Relaxed surfaces of TiVO4 (P-421m)

Miller indices refer to the conventional cell with roughly a = 4.6 Å, c = 5.9 Å. A slab's termination, or an adsorbate's site, needn't be the most stable one. Unless it was free, the lattice is the bulk crystal's, which may come from another functional.

A (110) slab with OH added as an adsorbate (HO49Ti12V12, net moment 1 μB), relaxed in r2SCAN+U with the first 24 atoms held:
74
Lattice="6.4031 0 0 0 11.8536 0 0 0 23.7192" pbc="T T F"
O 4.799 8.217 5.922
O 4.799 5.087 6.014
O 4.799 2.304 6.135
O 4.797 10.979 6.091
V 4.798 3.762 7.005
V 4.798 9.445 6.983
O 0.363 0.676 7.112
O 2.83 0.677 7.11
O 0.373 6.683 7.131
O 2.821 6.683 7.132
O 0.371 9.596 7.147
O 2.822 9.595 7.147
Ti 4.798 0.603 7.199
O 0.339 3.751 7.197
O 2.856 3.753 7.198
Ti 4.797 6.632 7.428
V 1.597 2.221 7.453
Ti 1.596 5.175 7.509
V 1.596 8.14 7.533
Ti 1.597 11.113 7.477
O 4.798 8.234 8.421
O 4.8 5.192 8.533
O 4.798 11.228 8.639
O 4.798 2.227 8.652
O 1.601 8.156 9.25
O 1.599 2.19 9.295
O 1.598 5.246 9.292
O 1.598 11.123 9.304
V 4.797 2.267 10.352
Ti 1.597 0.736 10.534
O 3.529 6.719 10.537
O 6.073 6.726 10.531
Ti 4.803 11.11 10.491
V 1.596 3.698 10.557
O 3.539 3.736 10.596
O 6.057 3.73 10.588
O 3.54 9.656 10.598
O 6.062 9.651 10.59
O 3.52 0.796 10.662
O 6.073 0.801 10.654
Ti 4.802 5.187 10.661
Ti 1.6 6.732 10.709
V 1.602 9.582 10.671
V 4.802 8.193 10.836
O 1.582 5.203 11.89
O 1.576 11.165 11.898
O 1.593 2.232 11.955
O 1.607 8.113 11.992
O 4.808 8.146 12.539
O 4.819 5.275 12.55
O 4.815 11.126 12.65
O 4.794 2.306 12.759
V 1.592 2.21 13.656
Ti 1.594 5.167 13.697
Ti 1.583 11.112 13.674
Ti 4.794 0.713 13.755
Ti 4.788 6.518 13.931
O 2.862 9.697 13.885
O 0.362 3.665 14.045
O 2.817 3.673 14.034
O 0.356 6.622 14.044
O 2.832 6.582 13.976
O 0.331 9.651 13.955
O 2.818 0.749 14.052
O 0.365 0.758 14.066
V 1.572 8.148 14.06
V 4.8 3.532 14.201
V 4.771 9.681 14.157
O 4.787 5.063 15.089
O 4.733 8.242 15.054
O 4.783 10.997 15.158
O 4.789 2.296 15.257
O 1.82 8.213 15.799
H 2.725 8.213 16.146

A (110) slab with O added as an adsorbate (O49Ti12V12, net moment 2 μB), relaxed in r2SCAN+U with the first 24 atoms held:
73
Lattice="6.4031 0 0 0 11.8536 0 0 0 23.7192" pbc="T T F"
O 4.799 8.217 5.922
O 4.799 5.087 6.014
O 4.799 2.304 6.135
O 4.797 10.979 6.091
V 4.798 3.762 7.005
V 4.798 9.445 6.983
O 0.363 0.676 7.112
O 2.83 0.677 7.11
O 0.373 6.683 7.131
O 2.821 6.683 7.132
O 0.371 9.596 7.147
O 2.822 9.595 7.147
Ti 4.798 0.603 7.199
O 0.339 3.751 7.197
O 2.856 3.753 7.198
Ti 4.797 6.632 7.428
V 1.597 2.221 7.453
Ti 1.596 5.175 7.509
V 1.596 8.14 7.533
Ti 1.597 11.113 7.477
O 4.798 8.234 8.421
O 4.8 5.192 8.533
O 4.798 11.228 8.639
O 4.798 2.227 8.652
O 1.597 8.156 9.235
O 1.596 2.184 9.3
O 1.595 5.25 9.29
O 1.595 11.126 9.306
V 4.796 2.278 10.354
O 3.565 6.794 10.53
O 6.032 6.797 10.528
Ti 4.792 11.147 10.491
Ti 1.591 0.744 10.558
O 3.533 0.772 10.641
O 6.063 0.772 10.643
V 1.594 3.715 10.555
O 3.541 3.744 10.593
O 6.054 3.742 10.596
V 1.603 9.593 10.642
O 3.565 9.574 10.575
O 6.033 9.575 10.575
Ti 4.797 5.181 10.7
Ti 1.606 6.763 10.736
V 4.811 8.197 10.832
O 1.598 2.226 11.928
O 1.597 5.237 11.884
O 1.596 8.137 11.881
O 1.596 11.156 11.882
O 4.798 5.306 12.546
O 4.805 8.135 12.495
O 4.799 11.111 12.647
O 4.792 2.297 12.72
V 1.6 2.211 13.646
Ti 1.597 5.21 13.717
Ti 1.598 11.073 13.682
Ti 4.8 0.728 13.758
O 0.373 0.764 14.038
O 2.822 0.764 14.04
O 0.368 3.667 14.01
O 2.825 3.668 14.019
Ti 4.8 6.532 14.019
O 0.318 9.705 13.961
O 2.875 9.7 13.951
O 0.349 6.584 14.077
O 2.847 6.583 14.075
V 4.8 3.53 14.18
V 4.797 9.733 14.188
V 1.598 8.167 14.4
O 4.795 8.248 15.017
O 4.801 5.031 15.099
O 4.803 2.283 15.224
O 4.79 11.044 15.185
O 1.599 8.244 15.965

A (110) slab with O added as an adsorbate (O49Ti12V12, net moment 2 μB), relaxed in r2SCAN+U with the first 24 atoms held:
73
Lattice="6.4031 0 0 0 11.8536 0 0 0 23.7192" pbc="T T F"
O 4.799 8.217 5.922
O 4.799 5.087 6.014
O 4.799 2.304 6.135
O 4.797 10.979 6.091
V 4.798 3.762 7.005
V 4.798 9.445 6.983
O 0.363 0.676 7.112
O 2.83 0.677 7.11
O 0.373 6.683 7.131
O 2.821 6.683 7.132
O 0.371 9.596 7.147
O 2.822 9.595 7.147
Ti 4.798 0.603 7.199
O 0.339 3.751 7.197
O 2.856 3.753 7.198
Ti 4.797 6.632 7.428
V 1.597 2.221 7.453
Ti 1.596 5.175 7.509
V 1.596 8.14 7.533
Ti 1.597 11.113 7.477
O 4.798 8.234 8.421
O 4.8 5.192 8.533
O 4.798 11.228 8.639
O 4.798 2.227 8.652
O 1.598 8.169 9.243
O 1.597 2.183 9.297
O 1.596 5.238 9.29
O 1.599 11.138 9.299
V 4.802 2.279 10.356
Ti 1.648 0.756 10.545
O 3.539 6.716 10.534
O 6.064 6.716 10.536
Ti 4.879 11.144 10.496
O 6.073 0.775 10.649
V 1.594 3.7 10.57
O 3.538 3.726 10.597
O 6.058 3.728 10.599
O 3.478 9.644 10.555
O 6.107 9.647 10.553
O 3.534 0.778 10.653
Ti 4.793 5.186 10.714
Ti 1.601 6.704 10.727
V 1.661 9.596 10.661
V 4.816 8.162 10.827
O 1.592 8.172 11.827
O 1.595 2.212 11.937
O 1.598 5.21 11.908
O 1.595 11.101 11.856
O 4.796 8.148 12.503
O 4.797 5.275 12.57
O 4.797 11.1 12.631
O 4.796 2.282 12.727
V 1.594 2.192 13.655
Ti 1.598 5.194 13.737
Ti 1.593 11.044 13.683
Ti 4.795 0.705 13.752
O 0.372 0.733 14.029
O 2.815 0.733 14.029
O 0.369 3.647 14.031
O 2.819 3.647 14.031
Ti 4.798 6.512 14.013
O 0.324 9.681 13.968
O 2.864 9.681 13.965
O 0.349 6.576 14.085
O 2.84 6.578 14.083
V 4.798 3.512 14.188
V 4.795 9.698 14.179
V 1.594 8.15 14.439
O 4.796 8.235 15.029
O 4.794 5.02 15.103
O 4.796 2.261 15.228
O 4.795 11.021 15.166
O 1.594 8.23 16.002

A (110) slab with O added as an adsorbate (O49Ti12V12), relaxed in r2SCAN+U with the first 24 atoms held:
73
Lattice="6.4031 0 0 0 11.8536 0 0 0 23.7192" pbc="T T F"
O 4.799 8.217 5.922
O 4.799 5.087 6.014
O 4.799 2.304 6.135
O 4.797 10.979 6.091
V 4.798 3.762 7.005
V 4.798 9.445 6.983
O 0.363 0.676 7.112
O 2.83 0.677 7.11
O 0.373 6.683 7.131
O 2.821 6.683 7.132
O 0.371 9.596 7.147
O 2.822 9.595 7.147
Ti 4.798 0.603 7.199
O 0.339 3.751 7.197
O 2.856 3.753 7.198
Ti 4.797 6.632 7.428
V 1.597 2.221 7.453
Ti 1.596 5.175 7.509
V 1.596 8.14 7.533
Ti 1.597 11.113 7.477
O 4.798 8.234 8.421
O 4.8 5.192 8.533
O 4.798 11.228 8.639
O 4.798 2.227 8.652
O 1.597 8.157 9.238
O 1.6 2.238 9.309
O 1.596 5.203 9.305
O 1.597 11.151 9.295
V 4.801 2.251 10.358
V 1.598 3.75 10.536
O 3.537 6.699 10.519
O 6.06 6.701 10.521
Ti 4.803 11.103 10.504
Ti 1.602 0.739 10.56
O 3.529 0.815 10.64
O 6.069 0.814 10.639
O 3.468 3.709 10.59
O 6.131 3.707 10.59
V 1.6 9.61 10.639
O 3.54 9.668 10.585
O 6.056 9.665 10.585
Ti 4.798 5.256 10.715
Ti 1.596 6.785 10.756
V 4.798 8.206 10.822
O 1.599 2.264 11.91
O 1.596 5.213 11.874
O 1.599 8.142 11.894
O 1.596 11.192 11.886
O 4.799 5.274 12.542
O 4.796 8.118 12.508
O 4.798 2.313 12.7
O 4.797 11.138 12.652
V 1.597 2.231 13.633
Ti 4.797 0.764 13.748
Ti 1.596 5.217 13.715
Ti 1.594 11.093 13.686
O 0.375 0.79 14.031
O 2.819 0.79 14.033
O 0.373 3.683 14.014
O 2.822 3.683 14.013
Ti 4.798 6.587 13.999
O 0.321 9.72 13.956
O 2.872 9.721 13.959
O 0.347 6.588 14.062
O 2.846 6.59 14.061
V 4.798 3.571 14.166
V 4.796 9.755 14.177
V 1.597 8.182 14.39
O 4.798 8.262 15.015
O 4.798 5.059 15.08
O 4.799 2.315 15.207
O 4.798 11.059 15.178
O 1.597 8.246 15.956

A (110) slab with O added as an adsorbate (O49Ti12V12, net moment 2 μB), relaxed in r2SCAN+U with the first 24 atoms held:
73
Lattice="6.4031 0 0 0 11.8536 0 0 0 23.7192" pbc="T T F"
O 4.799 8.217 5.922
O 4.799 5.087 6.014
O 4.799 2.304 6.135
O 4.797 10.979 6.091
V 4.798 3.762 7.005
V 4.798 9.445 6.983
O 0.363 0.676 7.112
O 2.83 0.677 7.11
O 0.373 6.683 7.131
O 2.821 6.683 7.132
O 0.371 9.596 7.147
O 2.822 9.595 7.147
Ti 4.798 0.603 7.199
O 0.339 3.751 7.197
O 2.856 3.753 7.198
Ti 4.797 6.632 7.428
V 1.597 2.221 7.453
Ti 1.596 5.175 7.509
V 1.596 8.14 7.533
Ti 1.597 11.113 7.477
O 4.798 8.234 8.421
O 4.8 5.192 8.533
O 4.798 11.228 8.639
O 4.798 2.227 8.652
O 1.594 8.169 9.243
O 1.596 2.183 9.297
O 1.595 5.237 9.289
O 1.595 11.14 9.299
V 4.793 2.279 10.355
Ti 1.549 0.755 10.545
O 3.532 6.716 10.532
O 6.059 6.718 10.534
Ti 4.726 11.144 10.496
O 3.523 0.776 10.65
V 1.599 3.7 10.569
O 3.538 3.728 10.596
O 6.057 3.725 10.596
O 3.487 9.648 10.553
O 6.118 9.646 10.553
O 6.062 0.778 10.653
Ti 4.803 5.186 10.711
Ti 1.593 6.704 10.725
V 1.539 9.596 10.661
V 4.782 8.162 10.825
O 1.602 8.17 11.826
O 1.598 2.211 11.939
O 1.596 5.21 11.905
O 1.596 11.1 11.857
O 4.798 8.152 12.502
O 4.799 5.278 12.567
O 4.798 11.099 12.631
O 4.798 2.283 12.733
V 1.598 2.191 13.655
Ti 1.598 5.191 13.735
Ti 1.597 11.043 13.684
Ti 4.798 0.703 13.753
O 0.376 0.732 14.03
O 2.82 0.732 14.032
O 0.372 3.646 14.032
O 2.824 3.646 14.032
Ti 4.799 6.512 14.01
O 0.329 9.678 13.966
O 2.867 9.679 13.969
O 0.353 6.575 14.082
O 2.843 6.574 14.083
V 4.8 3.51 14.192
V 4.798 9.693 14.175
V 1.598 8.147 14.439
O 4.8 8.232 15.028
O 4.799 5.019 15.105
O 4.8 2.26 15.232
O 4.8 11.017 15.163
O 1.596 8.223 16.003

A (110) slab with O added as an adsorbate (O49Ti12V12, net moment 2 μB), relaxed in r2SCAN+U with the first 24 atoms held:
73
Lattice="6.4031 0 0 0 11.8536 0 0 0 23.7192" pbc="T T F"
O 4.799 8.217 5.922
O 4.799 5.087 6.014
O 4.799 2.304 6.135
O 4.797 10.979 6.091
V 4.798 3.762 7.005
V 4.798 9.445 6.983
O 0.363 0.676 7.112
O 2.83 0.677 7.11
O 0.373 6.683 7.131
O 2.821 6.683 7.132
O 0.371 9.596 7.147
O 2.822 9.595 7.147
Ti 4.798 0.603 7.199
O 0.339 3.751 7.197
O 2.856 3.753 7.198
Ti 4.797 6.632 7.428
V 1.597 2.221 7.453
Ti 1.596 5.175 7.509
V 1.596 8.14 7.533
Ti 1.597 11.113 7.477
O 4.798 8.234 8.421
O 4.8 5.192 8.533
O 4.798 11.228 8.639
O 4.798 2.227 8.652
O 1.596 8.161 9.24
O 1.597 2.19 9.303
O 1.596 5.225 9.287
O 1.597 11.142 9.306
V 4.798 2.27 10.353
Ti 1.596 0.74 10.538
O 3.538 6.719 10.535
O 6.059 6.72 10.537
Ti 4.797 11.106 10.484
V 1.597 3.706 10.564
O 3.54 3.736 10.61
O 6.056 3.735 10.61
O 3.543 9.66 10.595
O 6.053 9.66 10.595
O 3.521 0.8 10.679
O 6.075 0.8 10.679
Ti 4.799 5.203 10.658
Ti 1.597 6.761 10.722
V 1.596 9.586 10.655
V 4.798 8.195 10.849
O 1.597 5.218 11.922
O 1.597 8.128 11.892
O 1.597 11.156 11.926
O 1.596 2.245 11.973
O 4.798 5.309 12.573
O 4.797 8.157 12.563
O 4.798 11.088 12.684
O 4.798 2.306 12.778
V 1.596 2.218 13.667
Ti 1.598 5.192 13.712
Ti 1.596 11.099 13.688
Ti 4.798 0.702 13.762
O 0.373 3.693 14.044
O 2.82 3.693 14.044
Ti 4.797 6.54 13.954
O 0.368 9.603 14.007
O 2.824 9.603 14.008
O 0.371 0.737 14.057
O 2.821 0.737 14.058
O 0.378 6.674 14.076
O 2.815 6.675 14.077
V 4.799 3.539 14.207
V 4.797 9.664 14.183
V 1.595 8.158 14.38
O 4.797 5.073 15.095
O 4.799 8.241 15.076
O 4.797 10.99 15.173
O 4.799 2.301 15.261
O 1.594 8.191 15.938

A (110) slab with O2H added as an adsorbate (HO50Ti12V12, net moment 1 μB), relaxed in r2SCAN+U with the first 24 atoms held:
75
Lattice="6.4031 0 0 0 11.8536 0 0 0 23.7192" pbc="T T F"
O 4.799 8.217 5.922
O 4.799 5.087 6.014
O 4.799 2.304 6.135
O 4.797 10.979 6.091
V 4.798 3.762 7.005
V 4.798 9.445 6.983
O 0.363 0.676 7.112
O 2.83 0.677 7.11
O 0.373 6.683 7.131
O 2.821 6.683 7.132
O 0.371 9.596 7.147
O 2.822 9.595 7.147
Ti 4.798 0.603 7.199
O 0.339 3.751 7.197
O 2.856 3.753 7.198
Ti 4.797 6.632 7.428
V 1.597 2.221 7.453
Ti 1.596 5.175 7.509
V 1.596 8.14 7.533
Ti 1.597 11.113 7.477
O 4.798 8.234 8.421
O 4.8 5.192 8.533
O 4.798 11.228 8.639
O 4.798 2.227 8.652
O 1.601 8.155 9.248
O 1.601 2.192 9.297
O 1.599 5.243 9.295
O 1.6 11.129 9.304
V 4.802 2.268 10.351
Ti 1.602 0.74 10.539
O 3.529 6.723 10.54
O 6.074 6.725 10.533
Ti 4.804 11.113 10.492
V 1.599 3.696 10.565
O 3.542 3.733 10.598
O 6.061 3.73 10.592
O 3.541 9.658 10.597
O 6.063 9.657 10.591
O 3.524 0.8 10.664
O 6.078 0.801 10.66
Ti 4.802 5.187 10.678
Ti 1.599 6.714 10.699
V 1.601 9.591 10.66
V 4.802 8.195 10.836
O 1.594 5.202 11.898
O 1.595 11.166 11.904
O 1.599 2.233 11.96
O 1.6 8.112 11.973
O 4.807 8.16 12.539
O 4.812 5.273 12.555
O 4.807 11.127 12.656
O 4.803 2.307 12.771
V 1.603 2.218 13.661
Ti 1.601 5.178 13.712
Ti 1.589 11.124 13.681
Ti 4.798 0.711 13.767
Ti 4.801 6.525 13.944
O 2.857 9.683 13.945
O 2.83 3.672 14.045
O 0.364 6.613 13.989
O 2.843 6.613 13.966
V 1.596 8.155 13.976
O 0.356 9.675 13.956
O 0.374 0.76 14.07
O 2.828 0.759 14.068
O 0.375 3.669 14.05
V 4.805 3.531 14.207
V 4.785 9.678 14.166
O 4.801 8.239 15.044
O 4.8 5.066 15.093
O 4.805 10.999 15.167
O 4.803 2.299 15.269
O 1.618 8.08 15.796
O 1.667 6.818 16.417
H 1.654 7.078 17.349

A (110) slab with O2H added as an adsorbate (HO50Ti12V12, net moment 1 μB), relaxed in r2SCAN+U with the first 24 atoms held:
75
Lattice="6.4031 0 0 0 11.8536 0 0 0 23.7192" pbc="T T F"
O 4.799 8.217 5.922
O 4.799 5.087 6.014
O 4.799 2.304 6.135
O 4.797 10.979 6.091
V 4.798 3.762 7.005
V 4.798 9.445 6.983
O 0.363 0.676 7.112
O 2.83 0.677 7.11
O 0.373 6.683 7.131
O 2.821 6.683 7.132
O 0.371 9.596 7.147
O 2.822 9.595 7.147
Ti 4.798 0.603 7.199
O 0.339 3.751 7.197
O 2.856 3.753 7.198
Ti 4.797 6.632 7.428
V 1.597 2.221 7.453
Ti 1.596 5.175 7.509
V 1.596 8.14 7.533
Ti 1.597 11.113 7.477
O 4.798 8.234 8.421
O 4.8 5.192 8.533
O 4.798 11.228 8.639
O 4.798 2.227 8.652
O 1.603 2.192 9.294
O 1.603 5.248 9.289
O 1.601 8.16 9.25
O 1.6 11.121 9.305
V 4.799 2.267 10.352
Ti 1.596 0.737 10.528
O 3.53 6.716 10.546
O 6.073 6.725 10.511
Ti 4.793 11.11 10.489
V 1.604 3.703 10.55
O 3.545 3.741 10.601
O 6.064 3.729 10.575
O 3.54 9.651 10.599
O 6.062 9.663 10.592
O 3.523 0.8 10.658
O 6.076 0.797 10.661
Ti 4.818 5.188 10.651
Ti 1.605 6.746 10.721
V 1.596 9.578 10.682
V 4.808 8.192 10.82
O 1.599 2.237 11.949
O 1.565 5.203 11.883
O 1.614 11.173 11.897
O 1.579 8.118 12.001
O 4.838 8.129 12.523
O 4.874 5.272 12.551
O 4.805 2.313 12.745
O 4.787 11.126 12.66
V 1.601 2.216 13.648
Ti 4.807 0.745 13.749
Ti 1.618 5.172 13.686
Ti 1.62 11.115 13.667
Ti 4.827 6.543 13.904
O 2.869 6.604 13.884
O 0.32 9.691 13.865
O 2.871 9.673 13.935
O 0.376 0.757 14.05
O 0.376 3.671 14.04
O 2.833 3.683 14.017
O 2.829 0.765 14.059
O 0.407 6.609 14.117
V 1.62 8.152 14.13
V 4.839 9.72 14.143
V 4.821 3.562 14.193
O 4.768 8.259 15.033
O 4.785 5.08 15.08
O 4.805 2.312 15.239
O 4.809 11.013 15.166
O 1.245 8.722 15.827
O 2.271 7.774 16.099
H 3.114 8.285 16.122

A (110) slab with O2H added as an adsorbate (HO50Ti12V12, net moment 1 μB), relaxed in r2SCAN+U with the first 24 atoms held:
75
Lattice="6.4031 0 0 0 11.8536 0 0 0 23.7192" pbc="T T F"
O 4.799 8.217 5.922
O 4.799 5.087 6.014
O 4.799 2.304 6.135
O 4.797 10.979 6.091
V 4.798 3.762 7.005
V 4.798 9.445 6.983
O 0.363 0.676 7.112
O 2.83 0.677 7.11
O 0.373 6.683 7.131
O 2.821 6.683 7.132
O 0.371 9.596 7.147
O 2.822 9.595 7.147
Ti 4.798 0.603 7.199
O 0.339 3.751 7.197
O 2.856 3.753 7.198
Ti 4.797 6.632 7.428
V 1.597 2.221 7.453
Ti 1.596 5.175 7.509
V 1.596 8.14 7.533
Ti 1.597 11.113 7.477
O 4.798 8.234 8.421
O 4.8 5.192 8.533
O 4.798 11.228 8.639
O 4.798 2.227 8.652
O 1.602 2.192 9.294
O 1.603 5.247 9.289
O 1.599 8.159 9.25
O 1.599 11.12 9.305
V 4.797 2.267 10.352
Ti 1.594 0.737 10.527
O 3.528 6.717 10.545
O 6.073 6.725 10.512
Ti 4.792 11.111 10.49
V 1.604 3.701 10.551
O 3.544 3.74 10.601
O 6.062 3.729 10.576
O 3.537 9.65 10.596
O 6.061 9.663 10.592
O 3.523 0.801 10.654
O 6.075 0.795 10.66
Ti 4.819 5.187 10.651
Ti 1.604 6.743 10.722
V 1.594 9.578 10.681
V 4.804 8.192 10.818
O 1.597 2.235 11.949
O 1.567 5.203 11.882
O 1.617 11.173 11.895
O 1.579 8.116 12.006
O 4.868 5.273 12.548
O 4.831 8.132 12.521
O 4.799 2.312 12.748
O 4.774 11.128 12.654
V 1.597 2.214 13.649
Ti 1.607 5.171 13.687
Ti 1.614 11.115 13.665
Ti 4.803 0.739 13.75
O 0.31 9.689 13.849
Ti 4.819 6.538 13.906
O 2.863 6.602 13.894
O 0.369 0.755 14.049
O 0.373 3.672 14.04
O 2.829 3.678 14.02
O 2.857 9.672 13.951
O 2.822 0.764 14.063
O 0.4 6.603 14.107
V 1.618 8.149 14.119
V 4.835 9.712 14.138
V 4.812 3.557 14.194
O 4.779 8.253 15.025
O 4.78 5.077 15.081
O 4.8 2.309 15.242
O 4.809 11.007 15.162
O 1.201 8.705 15.813
O 2.241 7.778 16.116
H 3.049 8.328 16.207

A (110) slab with O2H added as an adsorbate (HO50Ti12V12, net moment 1 μB), relaxed in r2SCAN+U with the first 24 atoms held:
75
Lattice="6.4031 0 0 0 11.8536 0 0 0 23.7192" pbc="T T F"
O 4.799 8.217 5.922
O 4.799 5.087 6.014
O 4.799 2.304 6.135
O 4.797 10.979 6.091
V 4.798 3.762 7.005
V 4.798 9.445 6.983
O 0.363 0.676 7.112
O 2.83 0.677 7.11
O 0.373 6.683 7.131
O 2.821 6.683 7.132
O 0.371 9.596 7.147
O 2.822 9.595 7.147
Ti 4.798 0.603 7.199
O 0.339 3.751 7.197
O 2.856 3.753 7.198
Ti 4.797 6.632 7.428
V 1.597 2.221 7.453
Ti 1.596 5.175 7.509
V 1.596 8.14 7.533
Ti 1.597 11.113 7.477
O 4.798 8.234 8.421
O 4.8 5.192 8.533
O 4.798 11.228 8.639
O 4.798 2.227 8.652
O 1.597 8.154 9.246
O 1.597 2.189 9.298
O 1.596 5.242 9.295
O 1.598 11.127 9.304
V 4.8 2.267 10.351
Ti 1.597 0.739 10.54
O 3.527 6.725 10.536
O 6.071 6.722 10.536
Ti 4.798 11.111 10.492
V 1.598 3.696 10.564
O 3.539 3.73 10.593
O 6.058 3.731 10.595
O 3.538 9.656 10.596
O 6.061 9.656 10.592
O 3.523 0.797 10.664
O 6.076 0.799 10.662
Ti 4.798 5.186 10.674
Ti 1.596 6.713 10.7
V 1.597 9.59 10.659
V 4.8 8.194 10.835
O 1.599 5.201 11.897
O 1.593 11.163 11.905
O 1.598 2.233 11.96
O 1.594 8.113 11.974
O 4.801 8.161 12.539
O 4.793 5.27 12.551
O 4.807 11.123 12.656
O 4.799 2.305 12.77
V 1.599 2.219 13.662
Ti 1.595 5.182 13.712
Ti 1.596 11.125 13.682
Ti 4.8 0.707 13.766
Ti 4.8 6.52 13.939
O 2.854 9.677 13.946
O 0.371 3.672 14.046
O 2.825 3.67 14.048
O 0.353 6.606 13.969
O 2.837 6.617 13.978
V 1.601 8.157 13.979
O 0.354 9.674 13.964
O 0.372 0.759 14.07
O 2.827 0.757 14.067
V 4.797 3.528 14.204
V 4.794 9.673 14.165
O 4.802 8.236 15.044
O 4.799 5.066 15.09
O 4.799 10.997 15.164
O 4.801 2.299 15.268
O 1.56 8.052 15.79
O 1.682 6.8 16.415
H 1.254 6.986 17.263

A (110) slab with O2H added as an adsorbate (HO50Ti12V12, net moment 1 μB), relaxed in r2SCAN+U with the first 24 atoms held:
75
Lattice="6.4031 0 0 0 11.8536 0 0 0 23.7192" pbc="T T F"
O 4.799 8.217 5.922
O 4.799 5.087 6.014
O 4.799 2.304 6.135
O 4.797 10.979 6.091
V 4.798 3.762 7.005
V 4.798 9.445 6.983
O 0.363 0.676 7.112
O 2.83 0.677 7.11
O 0.373 6.683 7.131
O 2.821 6.683 7.132
O 0.371 9.596 7.147
O 2.822 9.595 7.147
Ti 4.798 0.603 7.199
O 0.339 3.751 7.197
O 2.856 3.753 7.198
Ti 4.797 6.632 7.428
V 1.597 2.221 7.453
Ti 1.596 5.175 7.509
V 1.596 8.14 7.533
Ti 1.597 11.113 7.477
O 4.798 8.234 8.421
O 4.8 5.192 8.533
O 4.798 11.228 8.639
O 4.798 2.227 8.652
O 1.595 8.154 9.246
O 1.596 2.189 9.299
O 1.595 5.243 9.295
O 1.597 11.13 9.305
V 4.799 2.266 10.351
Ti 1.597 0.741 10.542
O 3.525 6.725 10.533
O 6.069 6.723 10.538
Ti 4.798 11.113 10.492
V 1.596 3.696 10.567
O 3.538 3.728 10.588
O 6.057 3.731 10.594
O 3.536 9.659 10.592
O 6.059 9.657 10.592
O 3.523 0.799 10.665
O 6.075 0.799 10.664
Ti 4.794 5.184 10.668
Ti 1.594 6.709 10.702
V 1.596 9.592 10.658
V 4.796 8.195 10.831
O 1.604 5.198 11.897
O 1.597 11.164 11.909
O 1.598 2.234 11.962
O 1.594 8.115 11.972
O 4.782 5.262 12.546
O 4.793 8.166 12.535
O 4.802 11.123 12.662
O 4.8 2.305 12.772
V 1.598 2.224 13.665
Ti 1.591 5.191 13.718
Ti 1.601 11.131 13.686
Ti 4.802 0.71 13.769
Ti 4.795 6.521 13.922
O 0.345 6.614 13.918
O 0.373 3.675 14.048
O 2.839 6.621 13.97
V 1.599 8.163 13.97
O 0.354 9.678 13.966
O 2.848 9.672 13.961
O 0.372 0.76 14.072
O 2.827 0.761 14.071
O 2.826 3.674 14.052
V 4.793 3.532 14.206
V 4.8 9.674 14.17
O 4.809 8.233 15.043
O 4.81 5.075 15.088
O 4.799 10.995 15.17
O 4.802 2.304 15.27
O 1.496 7.985 15.779
O 1.577 6.702 16.354
H 0.844 6.744 16.987

A (110) slab with O2H added as an adsorbate (HO50Ti12V12, net moment 1 μB), relaxed in r2SCAN+U with the first 24 atoms held:
75
Lattice="6.4031 0 0 0 11.8536 0 0 0 23.7192" pbc="T T F"
O 4.799 8.217 5.922
O 4.799 5.087 6.014
O 4.799 2.304 6.135
O 4.797 10.979 6.091
V 4.798 3.762 7.005
V 4.798 9.445 6.983
O 0.363 0.676 7.112
O 2.83 0.677 7.11
O 0.373 6.683 7.131
O 2.821 6.683 7.132
O 0.371 9.596 7.147
O 2.822 9.595 7.147
Ti 4.798 0.603 7.199
O 0.339 3.751 7.197
O 2.856 3.753 7.198
Ti 4.797 6.632 7.428
V 1.597 2.221 7.453
Ti 1.596 5.175 7.509
V 1.596 8.14 7.533
Ti 1.597 11.113 7.477
O 4.798 8.234 8.421
O 4.8 5.192 8.533
O 4.798 11.228 8.639
O 4.798 2.227 8.652
O 1.598 8.156 9.249
O 1.598 2.192 9.298
O 1.597 5.235 9.297
O 1.599 11.123 9.303
V 4.798 2.264 10.349
O 3.521 6.715 10.523
O 6.078 6.713 10.515
Ti 4.801 11.116 10.497
Ti 1.597 0.718 10.558
O 6.076 0.811 10.645
V 1.597 3.68 10.566
O 3.538 3.732 10.603
O 6.059 3.731 10.603
O 3.539 9.654 10.593
O 6.062 9.653 10.586
O 3.523 0.808 10.65
Ti 4.799 5.179 10.668
Ti 1.596 6.693 10.676
V 1.599 9.598 10.668
V 4.802 8.189 10.808
O 1.594 5.2 11.908
O 1.59 11.176 11.909
O 1.597 2.223 11.969
O 1.591 8.099 11.975
O 4.814 8.106 12.505
O 4.802 5.292 12.553
O 4.813 11.168 12.603
O 4.794 2.31 12.783
V 1.593 2.182 13.67
Ti 1.594 5.138 13.717
O 2.914 9.639 13.716
Ti 1.605 11.056 13.723
Ti 4.803 0.69 13.766
O 0.297 9.646 13.784
V 1.605 8.12 13.91
Ti 4.801 6.506 13.954
O 0.369 0.733 14.074
O 2.819 0.733 14.078
O 0.368 3.656 14.057
O 2.821 3.658 14.058
O 0.377 6.606 14.072
O 2.82 6.601 14.059
V 4.804 9.645 14.093
V 4.794 3.504 14.219
O 4.783 8.239 15.014
O 4.796 5.054 15.094
O 4.763 10.959 15.12
O 4.796 2.284 15.287
O 1.687 8.635 15.691
O 1.694 10.033 15.953
H 2.57 10.141 16.362
